Relaxed structures from a DFT study of an O vacancy holding one H in amorphous In-Ga-Zn oxide (In:Ga:Zn = 1:1:2)

They can include metastable forms and reference structures, such as a clean host or a free molecule. Learned potentials proposed many of the starting structures, and made any amorphous part.

A periodic cell (Ga18HIn18O89Zn36, charge +1), relaxed in r2SCAN:
162
Lattice="12.7859 0 0 0 12.7859 0 0 0 12.7859" pbc="T T T"
O 5.963 6.415 0.026
O 11.062 7.597 0.005
Zn 1.662 1.418 0.123
Ga 12.642 8.566 0.074
In 4.907 10.216 0.19
Zn 11.05 11.496 0.2
O 12.714 10.41 0.271
In 11.334 2.178 0.427
O 4.865 12.282 0.437
O 3.138 5.609 0.492
O 6.915 9.588 0.676
In 10.502 5.528 0.753
Zn 7.375 7.605 0.77
O 9.738 10.199 0.806
Zn 8.423 3.256 0.95
O 6.59 2.511 1.034
O 7.922 12.511 1.091
O 11.22 0.272 1.339
O 1.791 12.711 1.347
Ga 1.27 10.933 1.389
Zn 6.258 0.582 1.535
O 3.043 10.322 1.467
Ga 8.126 10.768 1.511
O 0.468 2.431 1.64
O 10.289 3.521 1.646
In 1.563 6.129 1.598
O 0.732 8.021 1.583
In 4.706 6.354 1.723
O 9.06 6.916 1.682
Zn 10.068 8.546 1.679
O 12.252 5.646 1.951
Zn 3.752 12.153 2.183
O 6.425 7.191 2.587
O 4.856 4.564 2.716
Zn 6.309 3.323 2.937
Zn 12.663 3.872 2.855
O 8.043 4.182 3.033
O 3.065 7.177 3.008
Ga 10.903 0.347 3.102
In 1.414 1.08 3.092
O 1.74 4.659 3.111
Zn 8.005 6.072 3.137
Zn 12.32 7.245 3.103
O 0.871 10.381 3.107
O 5.362 0.05 3.173
O 3.227 2.11 3.233
In 2.982 9.275 3.316
O 8.047 10.168 3.266
O 5.014 9.875 3.399
Zn 9.771 3.465 3.547
Ga 3.392 3.876 3.508
O 10.989 8.593 3.46
O 9.537 1.442 3.659
Ga 12.064 10.088 3.909
O 10.73 11.436 3.871
O 2.753 12.469 4.001
O 12.359 1.027 4.076
In 6.488 8.571 4.115
O 11.423 4.007 4.347
Ga 4.309 1.049 4.507
Zn 2.206 6.102 4.53
Zn 5.764 11.324 4.54
O 5.668 2.473 4.593
Ga 9.035 10.874 4.614
O 0.425 6.731 4.803
O 8.225 7.223 4.756
O 3.329 4.678 5.246
Zn 9.845 8.155 5.297
Ga 8.944 1.192 5.351
O 2.861 9.571 5.394
Zn 11.749 5.447 5.485
O 12.575 9.668 5.618
O 8.319 12.303 5.574
O 5.198 7.446 5.725
O 6.847 9.938 5.68
Zn 2.901 11.512 5.675
O 4.84 12.4 5.825
Ga 12.167 1.173 5.887
O 8.155 2.706 5.985
O 3.387 1.719 6.052
O 9.749 9.969 6.061
Ga 6.349 3.076 6.162
Zn 4.674 5.647 6.298
Zn 7.3 6.501 6.284
O 11.103 7.174 6.413
O 10.424 1.477 6.535
In 0.466 7.976 6.55
Ga 3.857 8.509 6.511
O 6.448 4.861 6.603
O 12.715 12.456 6.733
O 0.589 2.258 6.768
In 2.649 3.403 6.906
O 2.432 7.432 7.05
In 11.592 10.785 7.034
Zn 9.476 3.442 7.087
O 10.94 4.588 7.197
Zn 8.461 11.398 7.317
Ga 6.633 9.235 7.375
O 1.142 4.774 7.469
In 4.346 0.621 7.634
O 2.633 11.915 7.571
O 7.69 7.736 7.695
O 5.76 2.318 7.768
Zn 1.303 0.685 7.889
O 4.848 9.237 7.879
O 3.899 4.9 7.988
In 12.46 3.47 8.196
In 10.835 6.388 8.313
O 10.213 11.589 8.34
O 0.303 9.881 8.382
O 7.341 10.466 8.544
In 10.02 0.869 8.62
O 2.812 1.98 8.637
O 0.02 7.15 8.624
O 7.962 0.304 8.678
In 2.197 6.071 8.671
Ga 1.723 11.004 8.922
O 9.181 2.843 8.958
O 11.817 1.66 9.216
In 7.119 2.106 9.314
Zn 5.297 4.73 9.289
Zn 4.574 10.387 9.423
O 5.077 12.409 9.362
Zn 7.797 7.199 9.508
H 12.059 4.477 9.653
Ga 12.549 8.677 9.693
O 1.049 12.533 9.661
Ga 6.902 11.833 9.788
O 9.575 6.08 9.872
O 6.15 6.295 10.009
O 10.767 8.992 9.979
O 2.789 10.043 9.996
Zn 10.08 10.83 10.171
Ga 3.033 2.598 10.336
O 3.149 6.727 10.36
Ga 12.446 0.473 10.533
O 1.848 4.047 10.533
O 7.186 3.758 10.595
O 4.525 3.679 10.837
In 9.461 3.843 10.844
O 5.816 10.518 10.95
O 8.382 11.477 10.984
O 6.566 1.037 11.132
Zn 0.093 3.743 11.088
Zn 2.583 8.503 11.133
O 11.112 12.191 11.148
Zn 5.033 7.273 11.216
Zn 9.961 7.686 11.209
O 0.667 8.303 11.231
O 8.068 7.961 11.34
Zn 4.71 0.208 11.391
Zn 3.202 5.113 11.5
Zn 7.562 9.778 11.539
Zn 7.111 5.48 11.612
O 3.15 1.374 11.673
O 0.103 1.784 11.765
Zn 5.969 2.822 11.988
O 11.303 4.196 11.977
Zn 8.348 0.406 12.099
O 9.408 2.037 12.116
O 4.084 8.471 12.328
O 8.697 4.896 12.532

A periodic cell (Ga18HIn18O89Zn36, charge +1), relaxed in HSE06:
162
Lattice="12.7859 0 0 0 12.7859 0 0 0 12.7859" pbc="T T T"
O 5.963 6.411 0.035
Zn 1.658 1.361 0.107
Ga 12.644 8.553 0.059
In 4.91 10.218 0.186
Zn 11.071 11.484 0.219
O 12.727 10.389 0.295
In 11.32 2.159 0.444
O 4.857 12.265 0.445
O 3.147 5.653 0.483
In 10.506 5.526 0.737
O 6.91 9.596 0.673
Zn 7.369 7.611 0.768
O 9.738 10.196 0.815
O 6.583 2.504 1.04
Zn 8.411 3.281 0.966
O 7.909 12.498 1.091
O 11.21 0.267 1.356
Ga 1.279 10.902 1.415
O 1.776 12.687 1.363
Zn 6.252 0.571 1.541
O 3.054 10.309 1.487
Ga 8.129 10.763 1.512
O 10.297 3.527 1.633
In 1.574 6.135 1.587
O 0.734 8.003 1.562
O 0.453 2.414 1.653
In 4.715 6.341 1.732
O 9.063 6.913 1.666
Zn 10.077 8.54 1.679
O 12.261 5.649 1.916
Zn 3.749 12.146 2.198
O 6.415 7.199 2.59
O 4.838 4.561 2.719
Zn 12.653 3.884 2.834
Zn 6.3 3.328 2.939
O 8.04 4.187 3.009
O 3.072 7.183 3.004
Ga 10.928 0.344 3.12
In 1.414 1.082 3.085
O 1.739 4.672 3.088
Zn 8.008 6.084 3.126
Zn 12.329 7.239 3.085
O 0.882 10.343 3.124
O 5.351 0.057 3.18
O 3.21 2.119 3.25
In 3.018 9.268 3.325
O 8.065 10.177 3.27
O 5.032 9.875 3.406
Zn 9.765 3.453 3.529
Ga 3.376 3.88 3.512
O 11.004 8.589 3.459
O 9.56 1.433 3.672
Ga 12.076 10.073 3.925
O 10.756 11.431 3.878
O 2.744 12.487 4.007
O 12.379 1.021 4.094
In 6.5 8.582 4.11
O 11.41 4.02 4.324
Ga 4.301 1.057 4.511
Zn 2.195 6.109 4.508
O 5.673 2.468 4.596
Ga 9.06 10.885 4.606
Zn 5.762 11.332 4.55
O 8.219 7.235 4.748
O 0.41 6.719 4.802
O 3.3 4.68 5.244
Zn 9.839 8.158 5.306
Ga 8.958 1.194 5.357
O 2.89 9.587 5.382
Zn 11.727 5.434 5.485
O 12.566 9.654 5.642
O 8.343 12.305 5.571
O 5.185 7.45 5.718
O 6.838 9.937 5.679
Zn 2.9 11.524 5.68
O 4.831 12.417 5.827
Ga 12.178 1.179 5.9
O 8.173 2.709 5.979
O 3.398 1.742 6.065
O 9.762 9.98 6.057
Ga 6.366 3.072 6.155
Zn 4.679 5.634 6.258
Zn 7.277 6.525 6.276
O 11.082 7.15 6.414
O 10.432 1.479 6.542
O 6.451 4.861 6.539
In 0.434 7.949 6.538
Ga 3.855 8.515 6.505
O 12.715 12.462 6.74
O 0.584 2.267 6.794
In 2.66 3.412 6.922
O 2.409 7.458 7.035
In 11.605 10.796 7.043
Zn 9.481 3.435 7.111
O 10.954 4.577 7.21
Zn 8.482 11.379 7.309
Ga 6.618 9.245 7.372
O 1.163 4.763 7.517
In 4.356 0.638 7.627
O 2.631 11.932 7.577
O 7.66 7.745 7.693
O 5.787 2.322 7.767
Zn 1.319 0.699 7.894
O 4.839 9.235 7.877
O 3.908 4.918 7.97
In 12.467 3.474 8.217
In 10.848 6.371 8.316
O 10.222 11.604 8.332
O 0.286 9.917 8.408
O 7.33 10.481 8.527
In 10.018 0.875 8.609
O 2.835 1.993 8.642
In 2.227 6.1 8.637
O 0.003 7.175 8.602
O 7.977 0.319 8.687
Ga 1.713 11.028 8.925
O 9.177 2.843 8.974
O 11.794 1.668 9.237
In 7.12 2.103 9.32
Zn 5.265 4.737 9.306
O 5.092 12.422 9.332
Zn 4.572 10.414 9.406
Zn 7.796 7.19 9.498
H 12.058 4.484 9.655
Ga 12.537 8.691 9.687
O 1.046 12.557 9.665
O 9.572 6.101 9.848
Ga 6.91 11.845 9.773
O 6.153 6.279 10.017
O 10.765 9.002 9.986
O 2.788 10.063 9.979
Zn 10.084 10.841 10.164
O 3.137 6.712 10.349
Ga 3.038 2.58 10.351
Ga 12.43 0.468 10.535
O 7.194 3.732 10.619
O 1.839 3.995 10.59
O 4.519 3.673 10.841
In 9.452 3.805 10.869
O 5.806 10.561 10.946
O 8.38 11.477 10.97
O 6.56 1.028 11.122
Zn 0.082 3.704 11.118
Zn 2.584 8.511 11.097
Zn 5.035 7.261 11.229
Zn 9.949 7.695 11.199
O 0.666 8.313 11.215
O 11.131 12.163 11.16
O 8.055 7.974 11.327
Zn 4.719 0.174 11.387
Zn 3.172 5.1 11.503
Zn 7.541 9.79 11.53
Zn 7.114 5.478 11.611
O 3.161 1.347 11.67
O 0.082 1.754 11.791
Zn 5.968 2.803 11.99
O 11.283 4.191 11.965
Zn 8.335 0.397 12.103
O 9.413 2.02 12.126
O 4.09 8.505 12.283
O 8.704 4.897 12.525
O 11.063 7.593 12.78

A periodic cell (Ga18In18O90Zn36), relaxed in r2SCAN:
162
Lattice="12.7859 0 0 0 12.7859 0 0 0 12.7859" pbc="T T T"
Zn 1.648 1.372 0.086
Ga 12.627 8.563 0.108
In 4.895 10.232 0.182
Zn 11.031 11.512 0.211
O 12.68 10.413 0.319
O 4.854 12.303 0.426
In 11.36 2.217 0.486
O 3.098 5.631 0.498
Zn 8.434 3.133 0.632
Zn 7.344 7.6 0.707
O 6.891 9.611 0.684
O 9.675 10.22 0.728
In 10.457 5.512 0.816
O 6.601 2.584 1.001
O 7.907 12.553 1.048
O 11.174 0.289 1.351
Ga 1.258 10.937 1.407
O 1.774 12.72 1.352
Zn 6.247 0.637 1.505
O 3.032 10.332 1.452
Ga 8.1 10.809 1.495
O 10.072 3.489 1.644
In 1.542 6.135 1.639
O 9.017 6.91 1.648
O 0.763 8.033 1.589
Zn 10.048 8.56 1.601
O 0.437 2.445 1.69
In 4.701 6.357 1.669
O 12.224 5.658 1.999
Zn 3.758 12.148 2.19
O 6.403 7.22 2.537
O 4.843 4.58 2.694
Zn 6.361 3.413 2.935
Zn 12.669 3.891 2.904
O 3.054 7.172 3.046
Ga 10.866 0.34 3.118
In 1.408 1.091 3.098
O 1.736 4.669 3.146
Zn 12.271 7.25 3.132
O 0.904 10.416 3.145
O 5.37 0.082 3.15
O 3.209 2.133 3.242
Zn 8.02 6.151 3.173
O 11.056 8.678 3.244
In 2.953 9.27 3.309
O 8.018 10.211 3.252
O 4.981 9.911 3.38
Ga 3.403 3.896 3.533
O 7.97 4.304 3.458
Zn 9.683 3.473 3.556
O 9.505 1.433 3.679
Ga 12.067 10.069 3.892
O 10.724 11.432 3.916
O 2.767 12.487 4.001
O 12.346 0.992 4.065
In 6.467 8.608 4.057
O 11.362 4.036 4.299
Ga 4.303 1.069 4.5
Zn 5.784 11.361 4.513
O 5.636 2.508 4.571
Zn 2.161 6.112 4.581
Ga 9.047 10.818 4.618
O 0.35 6.711 4.841
O 8.135 7.299 4.807
O 3.3 4.676 5.278
Ga 8.925 1.149 5.368
O 2.865 9.567 5.397
Zn 11.615 5.484 5.462
O 12.519 9.621 5.618
O 6.802 9.947 5.646
O 8.298 12.258 5.56
Zn 2.924 11.506 5.67
O 5.177 7.405 5.758
O 4.843 12.406 5.814
Ga 12.161 1.094 5.874
O 3.399 1.723 6.061
O 8.092 2.596 6.081
Zn 9.41 8.079 6.092
Ga 6.303 3.049 6.167
Zn 7.119 6.458 6.204
O 9.69 9.992 6.152
Zn 4.6 5.622 6.39
O 10.426 1.406 6.529
Ga 3.816 8.471 6.513
O 11.039 7.158 6.607
In 0.401 7.943 6.59
O 0.61 2.191 6.701
O 6.391 4.817 6.696
O 12.752 12.395 6.716
In 2.623 3.382 6.931
O 2.405 7.352 6.999
Zn 9.406 3.444 7.083
O 10.908 4.513 7.073
In 11.593 10.761 7.053
Ga 6.582 9.252 7.329
Zn 8.474 11.389 7.325
O 1.092 4.717 7.522
O 7.772 7.794 7.541
In 4.342 0.61 7.639
O 2.649 11.894 7.58
O 5.735 2.272 7.774
Zn 1.292 0.651 7.902
O 4.819 9.215 7.875
In 12.398 3.36 8.099
O 3.873 4.861 8.066
O 0.316 9.861 8.382
O 10.223 11.584 8.362
In 11.035 6.137 8.474
O 7.318 10.441 8.521
In 10 0.861 8.625
O 2.772 1.962 8.647
O 7.946 0.285 8.678
In 2.16 6.032 8.712
O 0.119 7.157 8.686
Ga 1.735 10.984 8.931
O 9.162 2.828 8.96
O 11.845 1.576 9.155
In 7.13 2.113 9.31
Zn 5.374 4.705 9.31
Zn 7.836 7.255 9.405
Zn 4.572 10.367 9.433
O 5.078 12.398 9.375
O 11.651 4.456 9.686
Ga 12.567 8.686 9.726
O 1.045 12.497 9.68
O 9.497 6.197 9.825
Ga 6.892 11.806 9.764
O 6.159 6.418 9.899
O 10.801 9.033 10.035
O 2.794 10.026 10.019
Zn 10.099 10.844 10.199
Ga 2.985 2.634 10.329
O 6.969 3.856 10.417
O 3.156 6.76 10.36
Ga 12.452 0.478 10.548
O 1.82 4.114 10.471
In 9.793 3.926 10.722
O 4.43 3.719 10.888
O 5.819 10.5 10.947
O 8.371 11.49 10.961
O 6.56 1.106 11.154
Zn 0.117 3.888 11.157
Zn 5.064 7.29 11.182
Zn 9.95 7.69 11.194
Zn 2.595 8.492 11.183
O 11.107 12.21 11.167
O 8.053 7.981 11.343
O 0.679 8.335 11.273
Zn 4.716 0.248 11.382
Zn 3.188 5.158 11.5
Zn 7.208 5.543 11.461
O 3.128 1.376 11.64
Zn 7.58 9.798 11.563
O 0.103 1.793 11.765
Zn 5.914 2.912 11.948
Zn 8.363 0.424 12.044
O 9.469 2.05 11.987
O 11.451 4.173 12.27
O 8.777 4.861 12.335
O 4.119 8.444 12.361
O 5.989 6.339 12.748
O 11.053 7.586 12.784

A periodic cell (Ga18HIn18O89Zn36, net moment 1 μB), relaxed in r2SCAN:
162
Lattice="12.7859 0 0 0 12.7859 0 0 0 12.7859" pbc="T T T"
O 5.932 6.332 0.002
O 11.037 7.539 0.054
In 4.865 10.24 0.146
Ga 12.686 8.401 0.189
Zn 11.085 11.417 0.297
O 12.679 10.237 0.443
O 2.934 5.576 0.488
O 4.87 12.311 0.509
In 11.491 2.182 0.598
Zn 8.492 3.119 0.749
O 6.86 9.63 0.673
Zn 7.248 7.63 0.784
O 9.658 10.18 0.753
In 10.468 5.533 0.907
O 6.635 2.6 1.009
O 7.923 12.551 1.038
In 0.991 5.498 1.188
O 1.511 12.689 1.217
O 11.179 0.244 1.372
Ga 1.301 10.888 1.401
Zn 6.293 0.673 1.526
O 3.069 10.309 1.454
Ga 8.091 10.806 1.49
O 10.178 3.454 1.646
O 0.746 7.567 1.562
In 4.499 6.432 1.653
O 8.936 6.974 1.657
Zn 10.065 8.548 1.674
O 0.331 2.48 1.934
Zn 4.098 11.879 2.436
O 11.863 5.538 2.459
O 4.796 4.615 2.619
O 6.278 7.275 2.566
Zn 6.342 3.509 2.927
In 1.47 1.038 3.002
O 1.656 4.689 3.036
Ga 10.952 0.355 3.149
O 0.96 10.309 3.131
O 3.243 2.135 3.184
Zn 12.561 3.805 3.204
Zn 7.942 6.21 3.175
Zn 12.347 7.204 3.24
O 3.268 7.319 3.195
O 5.556 0.186 3.26
O 8.046 4.331 3.295
O 11.12 8.661 3.285
O 7.981 10.247 3.263
Ga 3.332 3.918 3.413
In 2.972 9.339 3.399
O 4.973 10.159 3.428
Zn 9.763 3.516 3.597
O 9.565 1.452 3.663
Ga 12.108 10.067 3.906
O 10.758 11.423 3.877
O 2.845 12.45 3.922
O 12.454 0.863 4.131
In 6.357 8.684 4.065
Zn 2.143 6.207 4.281
Ga 4.342 1.152 4.481
O 5.632 2.627 4.594
Ga 9.086 10.878 4.553
O 11.38 3.721 4.726
Zn 6.031 11.529 4.67
O 8.044 7.338 4.817
O 0.385 6.637 4.975
O 3.193 4.702 5.157
Ga 8.861 1.198 5.309
O 2.904 9.644 5.475
O 8.207 12.295 5.473
O 12.595 9.707 5.64
O 6.764 9.942 5.707
Zn 2.989 11.575 5.684
Zn 12.24 5.062 5.813
O 5.13 7.464 5.821
O 4.857 12.492 5.848
Ga 12.138 1.208 5.896
O 3.322 1.732 5.993
O 8.13 2.737 5.984
Zn 9.383 8.143 5.965
O 9.668 10.067 6.104
Ga 6.331 3.148 6.18
Zn 4.479 5.657 6.231
Zn 7.04 6.532 6.251
O 10.355 1.421 6.49
In 0.369 7.982 6.626
Ga 3.781 8.527 6.616
O 11.008 7.473 6.716
O 0.53 2.283 6.824
In 2.511 3.413 6.795
O 6.272 4.902 6.761
O 12.631 12.51 6.848
Zn 9.59 3.425 6.978
In 11.589 10.778 7.071
O 2.338 7.534 7.2
O 0.959 4.836 7.326
Zn 8.446 11.354 7.268
O 11.003 4.575 7.426
Ga 6.566 9.244 7.393
In 4.297 0.688 7.633
O 7.758 7.792 7.596
O 2.601 11.936 7.607
O 5.702 2.376 7.773
Zn 1.246 0.685 7.942
O 3.717 4.892 7.932
O 4.82 9.221 7.978
In 10.831 6.419 8.432
O 10.176 11.545 8.373
In 9.941 0.832 8.537
In 12.524 3.421 8.45
O 0.275 9.881 8.471
O 7.336 10.44 8.545
O 7.887 0.291 8.582
O 2.762 2.015 8.573
In 2.074 6.05 8.705
O 9.086 2.793 8.824
O 0.036 7.088 8.794
Ga 1.694 11.028 8.983
Zn 5.252 4.824 9.094
O 11.705 1.565 9.243
In 7.084 2.121 9.279
O 5.097 12.449 9.324
Zn 7.807 7.244 9.448
Zn 4.535 10.465 9.442
Ga 6.916 11.847 9.732
Ga 12.547 8.665 9.797
O 1.043 12.563 9.768
O 9.483 6.134 9.898
O 6.194 6.274 9.932
O 10.758 8.952 10.057
O 2.776 10.102 10.088
Ga 3.081 2.686 10.231
Zn 10.095 10.795 10.205
O 3.197 6.734 10.319
H 11.287 4.038 10.382
O 1.855 4.118 10.421
Ga 12.351 0.459 10.577
O 7.267 3.743 10.635
O 4.565 3.748 10.738
In 9.459 3.808 10.69
O 8.384 11.509 10.943
O 5.795 10.62 10.966
O 6.63 1.076 11.131
Zn 2.611 8.471 11.14
Zn 0.104 3.77 11.154
Zn 5.076 7.234 11.165
O 11.148 12.076 11.243
Zn 9.893 7.679 11.3
O 7.995 8.007 11.302
O 0.701 8.304 11.312
Zn 4.846 0.177 11.402
O 3.293 1.384 11.504
Zn 3.225 5.15 11.496
Zn 7.191 5.495 11.6
Zn 7.553 9.834 11.556
O 0.126 1.777 11.803
Zn 5.972 2.88 11.952
Zn 8.457 0.415 12.062
O 9.57 2.052 12.072
O 4.145 8.432 12.316
O 8.875 4.883 12.44
Zn 1.8 0.986 12.527
O 12.311 4.614 12.732

A periodic cell (Ga18HIn18O89Zn36, net moment 1 μB), relaxed in HSE06:
162
Lattice="12.7859 0 0 0 12.7859 0 0 0 12.7859" pbc="T T T"
O 5.936 6.334 0.01
O 11.035 7.557 0.038
Ga 12.688 8.402 0.168
In 4.865 10.237 0.163
Zn 11.1 11.392 0.301
O 2.956 5.605 0.489
O 12.701 10.23 0.452
O 4.864 12.291 0.529
In 11.46 2.11 0.615
O 6.855 9.633 0.674
Zn 8.497 3.146 0.776
Zn 7.253 7.631 0.788
O 9.658 10.174 0.76
In 10.5 5.539 0.874
O 6.641 2.583 1.016
O 7.914 12.533 1.046
In 1.015 5.537 1.179
O 1.53 12.67 1.236
O 11.183 0.201 1.408
Ga 1.309 10.871 1.428
Zn 6.291 0.656 1.541
O 0.74 7.579 1.546
O 3.074 10.292 1.471
Ga 8.097 10.794 1.494
O 10.219 3.455 1.625
O 8.947 6.969 1.643
In 4.519 6.408 1.674
Zn 10.076 8.541 1.674
O 0.308 2.448 1.922
O 11.861 5.551 2.439
Zn 4.078 11.89 2.44
O 4.786 4.601 2.632
O 6.281 7.275 2.572
Zn 6.34 3.499 2.934
In 1.463 1.036 2.999
O 1.655 4.689 3.007
Ga 10.97 0.339 3.18
O 3.221 2.135 3.198
Zn 12.549 3.815 3.154
O 8.058 4.323 3.235
Zn 7.966 6.212 3.169
Zn 12.345 7.205 3.228
O 3.261 7.313 3.178
O 0.97 10.288 3.151
O 5.54 0.185 3.271
O 11.133 8.668 3.284
O 8.009 10.237 3.267
Ga 3.317 3.913 3.415
In 3 9.325 3.402
O 4.989 10.144 3.42
Zn 9.771 3.508 3.577
O 9.586 1.443 3.669
Ga 12.118 10.059 3.924
O 10.775 11.417 3.913
O 2.831 12.462 3.926
In 6.396 8.7 4.043
O 12.469 0.868 4.149
Zn 2.135 6.198 4.268
Ga 4.332 1.157 4.487
O 5.637 2.614 4.594
Ga 9.095 10.876 4.569
O 11.389 3.732 4.7
Zn 5.991 11.521 4.673
O 8.047 7.344 4.809
O 0.382 6.636 4.97
O 3.168 4.695 5.153
Ga 8.879 1.201 5.311
O 2.929 9.653 5.459
O 8.239 12.299 5.484
O 12.579 9.694 5.664
O 6.76 9.946 5.695
Zn 2.974 11.583 5.688
Zn 12.22 5.064 5.806
O 5.108 7.459 5.819
O 4.838 12.504 5.849
Ga 12.15 1.221 5.909
O 3.331 1.759 6.005
O 8.144 2.74 5.966
Zn 9.376 8.139 5.991
O 9.674 10.061 6.117
Ga 6.346 3.141 6.17
Zn 4.484 5.635 6.205
Zn 7.008 6.564 6.238
O 10.366 1.434 6.494
In 0.341 7.962 6.616
Ga 3.778 8.531 6.609
O 6.274 4.901 6.686
O 10.999 7.418 6.711
O 0.531 2.293 6.849
In 2.511 3.421 6.813
O 12.629 12.519 6.85
Zn 9.587 3.42 7
In 11.594 10.796 7.076
O 2.315 7.563 7.189
O 0.971 4.842 7.335
Zn 8.455 11.356 7.275
O 11.013 4.564 7.432
Ga 6.556 9.264 7.384
In 4.301 0.706 7.623
O 7.734 7.807 7.588
O 2.59 11.954 7.607
O 5.73 2.376 7.767
Zn 1.256 0.699 7.949
O 3.715 4.905 7.924
O 4.816 9.226 7.966
In 10.851 6.393 8.441
O 10.181 11.567 8.363
In 9.939 0.845 8.525
In 12.531 3.432 8.47
O 0.256 9.913 8.482
O 7.314 10.462 8.535
O 7.9 0.309 8.592
O 2.788 2.022 8.579
In 2.08 6.077 8.671
O 9.073 2.794 8.834
O 0.032 7.111 8.779
Ga 1.681 11.048 8.977
Zn 5.197 4.832 9.142
O 11.678 1.573 9.26
In 7.082 2.125 9.284
O 5.104 12.459 9.283
Zn 7.804 7.236 9.436
Zn 4.532 10.492 9.421
Ga 6.914 11.874 9.722
Ga 12.539 8.683 9.788
O 1.032 12.579 9.768
O 9.488 6.168 9.88
O 6.198 6.255 9.942
O 10.76 8.975 10.058
O 2.773 10.113 10.052
Zn 10.094 10.817 10.197
Ga 3.089 2.652 10.254
O 3.183 6.713 10.303
H 11.246 4.042 10.402
O 1.871 4.059 10.476
Ga 12.336 0.461 10.574
O 7.283 3.712 10.668
In 9.462 3.759 10.723
O 4.568 3.722 10.752
O 8.375 11.509 10.931
O 5.767 10.69 10.977
O 6.619 1.056 11.111
Zn 2.613 8.479 11.095
Zn 0.114 3.746 11.199
Zn 5.084 7.226 11.177
Zn 9.88 7.703 11.283
O 7.976 8.03 11.281
O 0.701 8.324 11.294
O 11.16 12.067 11.254
Zn 4.848 0.129 11.403
O 3.292 1.34 11.509
Zn 3.198 5.137 11.499
Zn 7.514 9.85 11.545
Zn 7.201 5.489 11.602
O 0.1 1.754 11.831
Zn 5.978 2.848 11.96
Zn 8.43 0.4 12.07
O 9.563 2.026 12.098
O 4.153 8.472 12.258
O 8.891 4.882 12.441
Zn 1.787 0.968 12.534
O 12.353 4.715 12.706

A periodic cell (Ga18HIn18O89Zn36, charge -1), relaxed in r2SCAN:
162
Lattice="12.7859 0 0 0 12.7859 0 0 0 12.7859" pbc="T T T"
O 12.304 4.604 0.021
O 11.014 7.518 0.021
In 4.854 10.198 0.095
O 12.686 10.176 0.335
Zn 11.08 11.378 0.283
O 3.064 5.443 0.417
O 4.878 12.266 0.493
In 11.484 2.183 0.645
O 6.858 9.597 0.639
Zn 8.505 3.139 0.719
O 9.651 10.162 0.747
Zn 7.254 7.615 0.793
O 6.652 2.59 1.01
In 1.132 5.386 1.046
In 10.488 5.562 0.968
O 7.932 12.53 1.06
O 1.448 12.624 1.115
O 0.878 7.474 1.199
O 11.13 0.215 1.358
Ga 1.276 10.818 1.365
Zn 6.291 0.641 1.533
O 3.062 10.294 1.455
Ga 8.076 10.769 1.492
In 4.532 6.419 1.595
O 10.175 3.497 1.694
O 8.928 6.96 1.676
Zn 10.053 8.538 1.665
O 0.229 2.514 2.059
Zn 4.072 11.834 2.429
O 6.263 7.25 2.545
O 4.804 4.601 2.6
O 11.731 5.742 2.685
In 1.449 1.008 2.882
Zn 6.339 3.48 2.928
Zn 12.734 7.51 2.863
O 1.667 4.705 2.958
O 3.238 7.345 3.047
Ga 10.878 0.272 3.128
O 0.892 10.172 3.074
O 3.201 2.115 3.189
Zn 7.913 6.201 3.189
O 11.194 8.621 3.205
O 7.975 10.17 3.244
O 5.5 0.135 3.26
Zn 12.576 3.926 3.251
Ga 3.343 3.895 3.387
O 8.011 4.321 3.389
In 2.963 9.345 3.44
O 4.949 10.112 3.465
Zn 9.718 3.482 3.624
O 9.587 1.461 3.703
Ga 12.044 10.056 3.946
O 10.666 11.365 3.904
O 2.776 12.438 3.928
O 12.461 0.651 4.028
In 6.264 8.566 4.148
Zn 2.24 6.196 4.233
Ga 4.288 1.112 4.484
O 5.621 2.553 4.562
Ga 8.984 10.779 4.615
Zn 11.403 6.039 4.667
O 0.543 6.935 4.654
Zn 5.915 11.467 4.707
O 11.323 4.044 4.778
O 7.97 7.317 4.814
O 3.215 4.707 5.103
Ga 8.913 1.135 5.363
O 2.797 9.718 5.501
O 8.202 12.254 5.504
O 4.954 7.538 5.713
O 12.543 9.692 5.675
O 6.781 9.943 5.676
Ga 12.238 0.965 5.79
Zn 2.828 11.64 5.79
O 4.743 12.448 5.887
O 3.4 1.792 6.039
Zn 9.291 8.101 6.045
O 8.045 2.532 6.129
Ga 6.247 3.036 6.188
Zn 4.513 5.713 6.178
O 11.029 7.171 6.22
O 9.669 10.006 6.162
Zn 7.404 6.22 6.343
O 10.477 1.232 6.411
O 0.515 2.303 6.487
In 0.36 7.882 6.493
Ga 3.703 8.584 6.617
O 6.175 4.813 6.695
In 2.505 3.445 6.79
O 0.06 12.409 6.821
In 12.02 3.857 6.96
O 9.006 5.483 7.091
In 11.636 10.787 7.128
Zn 9.159 3.665 7.178
O 1.042 4.879 7.256
O 2.287 7.597 7.254
Zn 8.491 11.397 7.315
Ga 6.557 9.26 7.37
O 7.734 7.845 7.566
In 4.234 0.694 7.698
O 2.525 12.06 7.797
O 5.688 2.354 7.864
O 3.718 4.917 7.889
O 4.802 9.27 7.93
Zn 1.042 0.887 8.082
In 10.761 6.058 8.089
O 10.226 11.579 8.384
In 10.119 0.89 8.491
O 12.615 7.17 8.533
O 7.318 10.477 8.517
O 2.638 2.023 8.594
O 0.258 10.062 8.612
O 8.009 0.294 8.651
In 2.047 6.027 8.665
O 9.21 2.749 8.905
Zn 5.292 4.771 8.983
O 12.055 1.332 9.075
Ga 1.693 11.136 9.203
In 7.151 2.084 9.316
Zn 7.907 7.097 9.337
Zn 4.559 10.471 9.421
O 5.135 12.459 9.352
Ga 12.454 8.653 9.657
Ga 6.946 11.843 9.748
O 9.643 6.087 9.863
O 6.22 6.231 9.855
O 10.727 9.024 10.107
Ga 3.038 2.692 10.248
O 2.838 10.11 10.151
Zn 10.061 10.829 10.218
H 11.411 3.921 10.321
O 3.196 6.72 10.25
O 1.147 12.432 10.421
O 1.808 4.111 10.466
O 7.343 3.736 10.637
Ga 12.299 0.463 10.664
O 4.585 3.723 10.661
In 9.569 3.863 10.703
O 5.808 10.55 10.942
O 8.352 11.459 10.984
Zn 0.061 3.698 11.138
Zn 5.126 7.214 11.104
O 0.679 8.196 11.111
Zn 2.608 8.434 11.081
O 6.678 1.074 11.169
Zn 9.924 7.594 11.2
O 8.005 7.905 11.237
O 10.98 12.19 11.287
Zn 4.889 0.199 11.412
Zn 3.292 5.139 11.392
O 3.344 1.393 11.499
Zn 7.264 5.532 11.543
Zn 7.551 9.731 11.507
O 0.086 1.79 11.857
Zn 6 2.897 11.93
Zn 8.529 0.387 12.085
O 9.603 2.082 12.099
Zn 1.795 0.567 12.184
O 4.145 8.368 12.282
O 8.937 4.901 12.437
O 5.974 6.315 12.741
Ga 12.658 8.36 12.746
